Relaxed crystal structures

ErWO4Cl (C2/m), relaxed in r2SCAN:
{"group": "C2/m", "cell": {"a": 10.191, "b": 7.18, "c": 6.808, "beta": 107.73}, "sites": [["Er", "4i", 0.2231, 0, 0.1133], ["W", "4i", 0.3631, 0, 0.7329], ["O", "4i", 0.297, 0, 0.4629], ["O", "4i", 0.4548, 0, 0.1928], ["O", "8j", 0.2016, 0.3078, 0.156], ["Cl", "4i", 0.0095, 0, 0.7653]]}

LaWO4Cl (P21/c), relaxed in r2SCAN:
{"group": "P2_1/c", "cell": {"a": 9.702, "b": 5.966, "c": 7.816, "beta": 90.03}, "sites": [["La", "4e", 0.2095, 0.3045, 0.1219], ["W", "4e", 0.3553, 0.7462, 0.3474], ["O", "4e", 0.2666, 0.4887, 0.4055], ["O", "4e", 0.2712, 1.0186, 0.3443], ["O", "4e", 0.5348, 0.7473, 0.3746], ["O", "4e", 0.3417, 0.6872, 0.1202], ["Cl", "4e", 0.0218, 0.7369, 0.1279]]}

AcWO4Cl (P21/c), relaxed in r2SCAN:
{"group": "P2_1/c", "cell": {"a": 9.838, "b": 5.948, "c": 8.185, "beta": 89.69}, "sites": [["Ac", "4e", 0.208, 0.2918, 0.1208], ["W", "4e", 0.3587, 0.7448, 0.3369], ["O", "4e", 0.2684, 0.4927, 0.3967], ["O", "4e", 0.273, 0.0141, 0.3525], ["O", "4e", 0.535, 0.7428, 0.373], ["O", "4e", 0.3476, 0.6973, 0.1222], ["Cl", "4e", 0.0278, 0.7455, 0.1267]]}

LaMoO4Cl (P21/c), relaxed in r2SCAN:
{"group": "P2_1/c", "cell": {"a": 9.641, "b": 5.865, "c": 7.984, "beta": 89.88}, "sites": [["La", "4e", 0.2092, 0.3016, 0.1209], ["Mo", "4e", 0.3564, 0.7437, 0.3386], ["O", "4e", 0.2651, 0.4902, 0.4032], ["O", "4e", 0.272, 0.0186, 0.3471], ["O", "4e", 0.5346, 0.7419, 0.3752], ["O", "4e", 0.3439, 0.6849, 0.1213], ["Cl", "4e", 0.0227, 0.7387, 0.1276]]}

LaWO4Cl (P21/c), relaxed in r2SCAN:
{"group": "P2_1/c", "cell": {"a": 15.237, "b": 5.577, "c": 5.562, "beta": 93.25}, "sites": [["La", "4e", 0.0843, 0.4919, 0.2693], ["W", "4e", 0.2665, -0.0031, 0.3196], ["O", "4e", -0.0058, 0.252, -0.0031], ["O", "4e", 0.1521, 0.0601, 0.2304], ["O", "4e", 0.2785, 0.3054, 0.0664], ["O", "4e", 0.2487, 0.7791, 0.9754], ["Cl", "4e", 0.4116, 0.9613, 0.2346]]}

AcWO4Cl (C2/m), relaxed in r2SCAN:
{"group": "C2/m", "cell": {"a": 10.874, "b": 7.809, "c": 7.27, "beta": 106.07}, "sites": [["Ac", "4i", 0.2247, 0, 0.1303], ["W", "4i", 0.3645, 0, 0.7401], ["O", "4i", 0.2967, 0, 0.4899], ["O", "4i", 0.4671, 0, 0.2068], ["O", "8j", 0.1898, 0.3212, 0.1487], ["Cl", "4i", 0.0188, 0, 0.7632]]}
